Relaxed structures from a DFT study of one HF molecule in hydrogenated amorphous silicon, with 10% H (modelled as H12Si108)

They can include metastable forms, forms that only their symmetry keeps from distorting, and reference structures, such as a clean host or a free molecule. Many lattices were held, and may come from another functional. Learned potentials proposed many of the starting structures, and made any amorphous part.

A cell of the film with one added HF (1 F, 13 H and 108 Si atoms), relaxed in r2SCAN+rVV10:
122
Lattice="13.5812 -0.2064 0.2481 -0.2071 13.0532 -0.1402 0.2477 -0.1381 13.3765" pbc="T T T"
Si 1.154 11.159 0.07
Si 12.244 0.358 0.348
H 12.668 4.067 0.639
Si 8.369 11.338 0.619
Si 2.119 7.158 0.695
H 5.881 4.361 0.891
Si 4.74 9.849 0.859
H 2.156 3.438 1.044
H 10.381 5.18 1.015
Si 3.241 11.679 1.109
Si 4.027 0.898 1.237
F 13.233 4.557 1.226
Si 10.423 12.154 1.406
Si 8.153 2.132 1.844
Si 0.046 1.098 1.9
Si 2.131 2.211 1.896
Si 7.646 8.309 2.014
Si 6.701 10.543 2.046
Si 3.832 8.038 2.09
Si 11.724 8.572 2.051
Si 0.191 11.844 2.119
Si 5.992 4.739 2.339
Si 0.317 7.593 2.314
Si 10.086 5.279 2.482
Si 5.955 1.305 2.607
Si 11.69 10.796 2.829
Si 9.853 0.822 2.866
Si 5.791 6.976 2.853
Si 9.782 7.565 2.935
Si 8.148 4.149 3.076
Si 2.139 11.169 3.127
Si 11.937 1.859 3.521
Si 2.09 8.83 3.459
Si 6.232 12.309 3.539
Si 4.956 3.171 3.779
Si 11.782 4.205 3.791
Si 0.02 5.887 3.909
Si 2.642 3.044 4.026
Si 8.374 12.657 4.316
Si 2.281 5.356 4.434
Si 11.462 11.535 5.046
Si 9.533 8.314 5.118
Si 2.695 12.211 5.097
Si 5.87 6.52 5.191
Si 9.258 10.678 5.333
Si 8.527 4.502 5.455
Si 4.998 11.88 5.468
Si 12.045 0.793 5.605
Si 2.318 1.392 5.694
Si 2.475 8.638 5.782
Si 10.693 3.95 5.856
Si 5.389 4.225 5.874
Si 8.018 6.703 6.096
Si 12.87 6.692 6.163
Si 8.307 0.946 6.332
Si 4.624 7.956 6.526
Si 11.483 8.475 6.451
Si 12.824 10.445 6.526
Si 1.639 10.721 6.527
Si 5.676 9.971 6.628
Si 7.208 3.022 6.726
Si 0.239 1.621 6.756
Si 10.378 1.871 6.81
Si 1.984 5.274 6.792
Si 1.134 7.422 7.197
Si 7.897 10.309 7.241
Si 11.953 5.009 7.443
Si 0.28 3.881 7.543
Si 4.976 12.81 7.638
Si 3.459 1.271 7.717
Si 4.055 4.854 7.751
Si 8.103 12.466 7.967
Si 7.528 6.611 8.438
Si 12.152 11.52 8.498
Si 5.112 6.776 8.621
Si 4.638 10.69 8.625
Si 10.784 8.228 8.672
Si 2.304 10.793 8.793
Si 8.497 8.703 8.893
Si 13.611 0.367 9.134
Si 7.119 2.645 9.06
Si 4.084 2.984 9.106
Si 10.108 12.546 9.061
Si 10.432 1.881 9.194
Si 0.944 8.813 9.166
Si 2.243 0.167 9.425
Si 6.704 0.419 9.367
Si 11.111 6.038 9.382
H 5.705 3.269 9.544
Si 12.343 9.554 9.739
Si 0.239 4.02 9.877
Si 8.956 5.449 10.075
Si 12.404 1.997 10.393
Si 8.819 3.122 10.555
H 0.339 12.501 10.737
Si 5.69 10.492 10.753
Si 3.189 1.819 10.949
Si 12.795 5.743 11.001
Si 4.664 6.895 11.035
Si 7.983 9.659 10.952
Si 9.619 11.421 11.028
Si 1.042 7.456 11.061
H 8.697 6.216 11.337
Si 6.114 12.715 11.386
Si 1.864 3.671 11.514
H 5.907 6.213 11.528
Si 11.632 10.319 11.792
Si 2.677 5.904 11.903
Si 4.374 9.049 12.046
H 12.217 5.303 12.302
Si 13.404 11.757 12.273
Si 4.906 1.292 12.44
Si 8.472 -0.251 12.467
H 5.749 2.534 12.462
H 11.35 7.301 12.514
Si 11.485 1.949 12.59
H 0.964 3.349 12.655
Si 2.011 8.897 12.686
Si 9.115 1.994 12.788
H 11.918 3.269 13.168
Si 11.046 8.575 13.224
Si 8.695 8.955 13.176

A cell of the film with one added HF (1 F, 13 H and 108 Si atoms), relaxed in r2SCAN+rVV10:
122
Lattice="13.2892 -0.4095 0.0703 -0.408 13.0607 -0.1195 0.0644 -0.1199 13.4596" pbc="T T T"
Si 1.004 12.869 -0.022
Si 4.325 8.361 0.4
Si 9.914 10.526 0.381
Si 10.635 8.261 0.483
Si 4.524 11.725 0.454
Si 6.633 12.674 0.466
Si 1.482 3.176 0.771
Si 8.897 6.657 0.803
Si 7.605 10.554 0.765
Si 3.588 0.485 0.878
Si 9.897 2.307 0.929
Si 4.293 6.092 0.976
Si 7.546 1.914 1.178
Si 10.232 4.641 1.442
Si 12.629 4.768 1.484
Si 0.443 1.246 1.661
Si 1.45 9.901 1.93
Si 3.84 10.057 1.973
Si 11.451 1.026 2.177
Si 10.742 11.718 2.227
Si 11.565 8.304 2.632
Si 7.883 7.378 2.838
Si 2.137 4.001 2.866
Si 12.61 10.373 2.895
Si 6.372 3.138 3.016
Si 3.211 6.066 3.012
Si 7.418 9.818 2.97
Si 12.865 6.408 3.144
Si 1.678 7.849 3.14
Si 3.726 0.545 3.22
Si 4.067 2.8 3.657
Si 1.49 0.616 3.778
Si 10.121 4.214 3.772
Si 5.255 10.077 3.846
Si 6.793 5.439 3.867
Si 9.143 11.268 3.932
Si 11.54 2.375 4.123
Si 9.784 7.91 4.096
Si 0.422 3.575 4.5
Si 0.028 11.889 4.705
Si 4.262 12.056 4.656
Si 10.994 6.088 4.809
Si 4.764 6.202 4.814
Si 7.285 2.151 5.019
H 2.983 11.367 5.057
Si 8.29 4.262 5.246
Si 8.811 0.204 5.265
Si 2.314 8.503 5.318
Si -0.125 5.644 5.43
Si 4.746 8.459 5.477
Si 9.883 9.695 5.542
Si 1.333 1.855 5.82
Si 10.871 1.134 5.991
Si 3.575 2.937 6.01
Si 0.866 10.175 5.999
Si 1.641 6.644 6.536
Si 12.756 -0.204 6.572
Si 3.509 5.234 6.591
Si 5.672 2.086 6.805
Si 7.983 10.075 6.847
Si 5.432 -0.197 6.861
Si 11.929 9.372 6.872
Si 7.285 12.327 6.992
Si 11.353 5.478 7.062
Si 9.003 5.148 7.317
Si 6.27 8.564 7.415
H 12.96 3.902 7.885
Si 1.741 10.948 7.987
F 0.428 3.83 8.145
Si 10.469 1.783 8.198
Si 11.903 7.432 8.188
Si 11.749 11.253 8.237
H 0.928 12.159 8.32
Si 7.468 6.675 8.406
Si 3.885 11.727 8.438
Si 9.467 10.869 8.484
Si 0.819 7.304 8.606
Si 9.153 -0.016 8.887
Si 6.737 2.712 8.86
Si 8.953 3.426 8.914
Si 3.86 5.358 8.947
H 11.735 1.792 8.992
Si 5.267 9.929 9.064
H 3.047 4.172 9.346
Si 6.104 4.935 9.332
H 0.801 6.185 9.596
Si 1.579 9.242 9.593
H 3.326 2.402 9.992
H 11.177 5.308 10.054
Si 10.957 6.784 10.236
Si 8.735 7.443 10.333
Si 8.912 9.785 10.434
Si 3.702 9.027 10.473
Si 2.94 12.501 10.539
Si 12.303 11.223 10.573
H 0.858 1.47 10.804
Si 6.248 1.645 10.927
Si 3.805 6.777 10.896
Si 6.691 10.439 10.864
Si 3.95 1.628 11.101
Si 9.422 0.037 11.229
Si 1.125 0.063 11.235
Si 9.082 3.711 11.314
Si 0.07 9.711 11.329
Si 5.793 5.693 11.503
Si 6.804 12.694 11.596
Si 10.262 11.21 11.694
H 11.862 2.035 11.839
H 9.684 4.987 11.791
H 0.352 5.239 11.87
Si 10.39 1.955 12.101
Si 3.455 10.748 12.052
Si 12.119 7.497 12.169
Si 7.568 6.996 12.36
Si 7.187 3.014 12.629
Si 6.396 9.03 12.768
H 0.83 3.565 13.03
Si 0.283 6.25 12.98
Si 2.656 6.764 12.961
Si 1.376 10.441 13.143
Si 5.246 4.197 13.208
Si 3.648 2.451 13.257

A cell of the film with one added HF (1 F, 13 H and 108 Si atoms), relaxed in r2SCAN+rVV10:
122
Lattice="13.2892 -0.4095 0.0703 -0.408 13.0607 -0.1195 0.0644 -0.1199 13.4596" pbc="T T T"
Si 1.003 12.878 -0.024
Si 10.595 8.297 0.421
Si 4.321 8.367 0.399
Si 9.89 10.553 0.351
Si 4.527 11.74 0.45
Si 6.635 12.682 0.468
Si 1.464 3.199 0.798
Si 8.9 6.658 0.799
Si 7.591 10.555 0.773
Si 3.584 0.494 0.879
Si 9.892 2.313 0.923
Si 4.287 6.096 0.983
Si 7.544 1.921 1.177
Si 10.234 4.642 1.442
Si 12.631 4.769 1.445
Si 0.439 1.25 1.663
Si 1.47 9.915 1.934
Si 3.851 10.072 1.966
Si 11.445 1.029 2.166
Si 10.739 11.726 2.203
Si 11.561 8.351 2.524
Si 2.128 4.017 2.902
Si 7.936 7.365 2.862
Si 12.616 10.395 2.855
Si 6.373 3.14 3.018
Si 3.212 6.076 3.022
Si 12.856 6.481 3.018
Si 7.43 9.797 2.979
Si 1.668 7.846 3.122
Si 3.73 0.541 3.22
Si 4.064 2.798 3.662
Si 1.494 0.593 3.773
Si 10.156 4.239 3.788
Si 5.258 10.063 3.846
Si 6.808 5.438 3.868
Si 9.157 11.249 3.921
Si 11.525 2.361 4.117
Si 9.881 7.86 4.081
Si 0.404 3.533 4.534
Si 11.235 6.066 4.713
Si 0.018 11.869 4.692
Si 4.264 12.044 4.651
Si 4.776 6.199 4.813
Si 7.302 2.15 5.013
H 2.985 11.35 5.045
Si 8.809 0.185 5.246
Si 8.311 4.262 5.239
Si 2.272 8.461 5.314
Si 4.718 8.45 5.482
Si 9.895 9.661 5.521
Si 1.348 1.807 5.824
Si 13.126 4.955 5.904
Si 10.862 1.117 5.979
Si 3.586 2.924 6.016
Si 0.865 10.167 5.999
Si 12.748 -0.22 6.562
Si 3.537 5.224 6.598
Si 1.638 6.594 6.566
Si 5.437 -0.203 6.85
Si 5.69 2.079 6.8
Si 7.989 10.052 6.827
Si 11.927 9.389 6.866
Si 11.25 5.588 7.046
Si 7.286 12.305 6.968
Si 8.957 5.147 7.33
Si 6.256 8.564 7.412
Si 1.742 10.97 7.975
Si 10.469 1.777 8.182
Si 11.921 7.472 8.204
Si 11.743 11.259 8.236
H 0.931 12.185 8.297
Si 7.432 6.671 8.421
Si 3.886 11.742 8.437
Si 9.46 10.867 8.469
Si 0.839 7.335 8.614
Si 9.143 -0.019 8.862
Si 6.738 2.703 8.864
Si 8.957 3.42 8.912
H 11.738 1.776 8.966
Si 3.861 5.354 8.955
Si 5.266 9.94 9.06
H 3.006 4.191 9.336
Si 6.093 4.916 9.352
H 0.812 6.251 9.639
Si 1.583 9.278 9.593
F 0.223 3.767 9.729
H 3.32 2.424 10.008
H 11.181 5.322 10.031
Si 10.947 6.794 10.222
Si 8.722 7.446 10.331
Si 8.905 9.791 10.424
H 0.272 4.298 10.506
Si 3.702 9.042 10.472
Si 2.937 12.518 10.539
Si 12.301 11.236 10.57
H 0.854 1.48 10.806
Si 6.241 1.646 10.935
Si 3.805 6.79 10.891
Si 6.688 10.444 10.863
Si 3.942 1.646 11.115
Si 1.121 0.075 11.234
Si 9.411 0.051 11.202
Si 9.084 3.718 11.309
Si 0.071 9.728 11.327
Si 5.785 5.696 11.512
Si 6.803 12.698 11.599
Si 10.251 11.233 11.671
H 11.859 2.033 11.837
H 9.688 4.996 11.78
H 0.362 5.265 11.836
Si 10.385 1.959 12.094
Si 12.109 7.512 12.145
Si 3.456 10.764 12.05
Si 7.563 6.996 12.363
Si 7.187 3.021 12.627
Si 6.393 9.032 12.765
H 0.836 3.551 13.023
Si 0.276 6.272 12.965
Si 2.656 6.77 12.957
Si 1.379 10.45 13.145
Si 5.245 4.202 13.218
Si 3.638 2.467 13.275

A cell of the film with one added HF (1 F, 13 H and 108 Si atoms), relaxed in r2SCAN+rVV10:
122
Lattice="13.2892 -0.4095 0.0703 -0.408 13.0607 -0.1195 0.0644 -0.1199 13.4596" pbc="T T T"
Si 1.013 12.89 -0.004
Si 10.603 8.217 0.449
Si 4.334 8.406 0.442
Si 9.887 10.45 0.388
Si 4.565 11.774 0.44
Si 6.695 12.698 0.437
Si 1.447 3.231 0.824
Si 8.901 6.608 0.814
Si 7.597 10.54 0.792
Si 3.589 0.513 0.856
Si 9.89 2.324 0.974
Si 4.296 6.124 1.008
Si 7.551 1.932 1.209
Si 10.248 4.629 1.488
Si 12.646 4.762 1.459
Si 0.416 1.274 1.657
Si 1.558 9.952 1.969
Si 3.961 10.126 2.035
Si 11.427 0.998 2.164
Si 10.796 11.681 2.167
Si 11.597 8.344 2.528
Si 12.668 10.384 2.845
Si 2.121 4.05 2.932
Si 7.954 7.351 2.87
Si 6.365 3.159 3.043
Si 12.888 6.482 3.019
Si 7.432 9.765 2.993
Si 3.215 6.105 3.052
Si 3.659 0.599 3.177
Si 1.682 7.884 3.151
Si 4.056 2.833 3.672
Si 1.433 0.622 3.768
Si 10.161 4.223 3.834
Si 6.804 5.466 3.901
Si 9.219 11.216 3.864
Si 5.346 10.295 4.049
Si 11.509 2.318 4.122
Si 9.91 7.857 4.075
Si 0.384 3.51 4.558
Si 3.806 12.017 4.624
Si 11.27 6.054 4.708
Si -0.031 11.872 4.712
Si 4.772 6.273 4.838
H 2.477 11.345 4.787
Si 7.309 2.137 5.017
Si 8.748 0.135 5.121
Si 8.297 4.261 5.262
Si 2.154 8.498 5.374
Si 4.634 8.535 5.51
Si 9.852 9.644 5.532
Si 6.672 11.786 5.721
Si 1.387 1.807 5.835
Si 13.091 4.927 5.948
Si 10.802 1.055 5.956
Si 3.616 2.956 6.03
Si 0.68 10.181 6.115
Si 12.768 -0.148 6.539
Si 3.549 5.26 6.605
Si 1.609 6.577 6.578
Si 4.767 12.802 6.601
Si 7.817 10.001 6.663
Si 5.679 2.001 6.784
Si 11.221 5.674 7.058
Si 11.7 9.537 7.066
Si 8.939 5.142 7.354
Si 6.168 8.515 7.435
Si 1.698 10.896 8.05
Si 10.576 1.967 8.08
Si 11.899 7.528 8.272
Si 7.392 6.647 8.434
Si 9.003 10.951 8.381
Si 11.701 11.544 8.379
Si 3.839 11.701 8.423
H 0.887 12.087 8.455
F 7.243 -0.195 8.613
H 11.906 2.379 8.635
Si 0.807 7.276 8.64
Si 6.684 2.699 8.857
Si 8.902 3.384 8.916
Si 3.832 5.371 8.973
Si 10.204 -0.094 9.069
Si 5.275 9.957 9.085
H 2.953 4.218 9.336
Si 6.059 4.901 9.369
H 7.024 0.062 9.515
H 0.692 6.136 9.604
Si 1.615 9.18 9.643
H 3.443 2.411 9.992
H 11.161 5.306 10.038
Si 10.935 6.773 10.255
Si 8.707 7.438 10.321
Si 8.933 9.788 10.37
Si 3.744 9.035 10.515
Si 2.937 12.512 10.537
Si 12.379 11.177 10.638
H 0.824 1.472 10.812
Si 3.824 6.786 10.928
Si 6.723 10.462 10.881
Si 6.286 1.673 10.981
Si 3.983 1.623 11.137
Si 9.708 0.02 11.327
Si 1.138 0.083 11.271
Si 9.103 3.669 11.314
Si 0.124 9.665 11.374
Si 5.795 5.682 11.535
Si 7.009 12.726 11.572
H 9.672 4.978 11.741
Si 10.337 11.106 11.728
H 0.407 5.239 11.83
H 11.971 2.202 11.982
Si 3.467 10.776 12.064
Si 10.499 2.012 12.186
Si 12.119 7.473 12.174
Si 7.574 6.99 12.371
Si 7.213 3.04 12.673
Si 6.409 9.025 12.782
H 0.845 3.562 13.027
Si 0.3 6.229 12.955
Si 2.664 6.796 12.988
Si 1.408 10.453 13.181
Si 3.632 2.493 13.278
Si 5.251 4.213 13.254

A cell of the film with one added HF (1 F, 13 H and 108 Si atoms), relaxed in r2SCAN+rVV10:
122
Lattice="13.2892 -0.4095 0.0703 -0.408 13.0607 -0.1195 0.0644 -0.1199 13.4596" pbc="T T T"
Si 1.005 12.891 -0.041
Si 9.893 10.556 0.343
Si 10.592 8.298 0.421
Si 4.305 8.378 0.383
Si 4.539 11.757 0.438
Si 6.658 12.693 0.572
Si 1.473 3.207 0.802
Si 8.897 6.659 0.8
Si 7.6 10.553 0.795
Si 3.586 0.506 0.857
Si 9.906 2.315 0.934
Si 4.273 6.12 0.994
Si 7.564 1.941 1.237
Si 10.235 4.645 1.448
Si 12.628 4.775 1.447
Si 0.448 1.256 1.658
Si 1.473 9.918 1.922
Si 3.85 10.081 1.945
Si 11.458 1.028 2.165
Si 10.752 11.725 2.191
Si 11.565 8.354 2.52
Si 12.623 10.396 2.845
Si 2.139 4.022 2.908
Si 7.936 7.358 2.865
Si 3.215 6.082 3.035
Si 12.856 6.482 3.019
Si 7.442 9.785 2.988
Si 6.379 3.152 3.055
Si 1.668 7.847 3.113
Si 3.727 0.551 3.191
Si 4.072 2.799 3.672
Si 1.498 0.594 3.767
Si 10.15 4.235 3.793
Si 5.259 10.051 3.823
Si 6.811 5.446 3.89
Si 9.175 11.247 3.91
Si 11.537 2.368 4.11
Si 9.886 7.855 4.071
Si 0.414 3.535 4.533
Si 4.263 12.043 4.581
Si 11.229 6.063 4.715
Si 0.02 11.87 4.685
Si 4.777 6.207 4.826
H 2.989 11.345 4.987
Si 7.294 2.163 5.052
Si 8.845 0.215 5.2
Si 8.315 4.27 5.262
Si 2.268 8.457 5.304
Si 4.712 8.462 5.484
Si 9.904 9.651 5.509
Si 1.358 1.806 5.822
Si 13.128 4.968 5.88
Si 10.882 1.135 5.979
Si 3.609 2.91 6.031
Si 0.833 10.14 5.974
Si 12.754 -0.224 6.56
Si 3.54 5.218 6.605
Si 1.64 6.592 6.561
Si 5.009 12.812 6.663
Si 7.998 10.014 6.81
Si 7.309 12.251 6.842
Si 5.697 2.047 6.857
Si 11.917 9.371 6.858
Si 11.254 5.585 7.047
Si 8.96 5.162 7.347
Si 6.245 8.566 7.423
Si 1.699 10.888 7.959
Si 10.461 1.823 8.175
Si 11.923 7.465 8.206
Si 11.741 11.245 8.226
H 0.901 12.107 8.304
Si 7.436 6.694 8.424
Si 3.833 11.673 8.355
Si 9.451 10.855 8.456
Si 0.829 7.282 8.623
Si 9.197 -0.018 8.842
H 7.117 -0.053 8.923
Si 6.721 2.75 8.944
Si 8.941 3.452 8.945
H 11.739 1.828 8.955
Si 3.852 5.369 8.963
Si 5.255 9.932 9.078
H 3.012 4.193 9.344
F 6.205 -0.096 9.366
Si 6.089 4.962 9.366
H 0.762 6.144 9.592
Si 1.578 9.221 9.607
H 3.406 2.446 10.008
H 11.158 5.337 10.028
Si 10.938 6.81 10.227
Si 8.716 7.473 10.336
Si 8.88 9.82 10.433
Si 3.701 9.029 10.49
Si 2.948 12.521 10.477
Si 12.313 11.231 10.559
H 0.854 1.484 10.785
Si 3.788 6.783 10.916
Si 6.666 10.489 10.903
Si 3.981 1.639 11.12
Si 6.29 1.725 11.077
Si 1.141 0.08 11.212
Si 9.42 0.058 11.205
Si 9.093 3.755 11.349
Si 0.071 9.721 11.328
Si 5.78 5.712 11.534
Si 10.265 11.241 11.663
Si 7.239 -0.32 11.839
H 11.858 2.074 11.841
H 9.744 5.015 11.808
H 0.353 5.255 11.82
Si 3.459 10.789 12.029
Si 10.386 1.971 12.098
Si 12.106 7.511 12.151
Si 7.56 7.013 12.37
Si 7.219 3.113 12.733
Si 6.389 9.047 12.776
Si 0.263 6.249 12.944
H 0.845 3.578 13.036
Si 2.631 6.772 12.97
Si 1.385 10.462 13.134
Si 3.64 2.479 13.269
Si 5.237 4.227 13.25
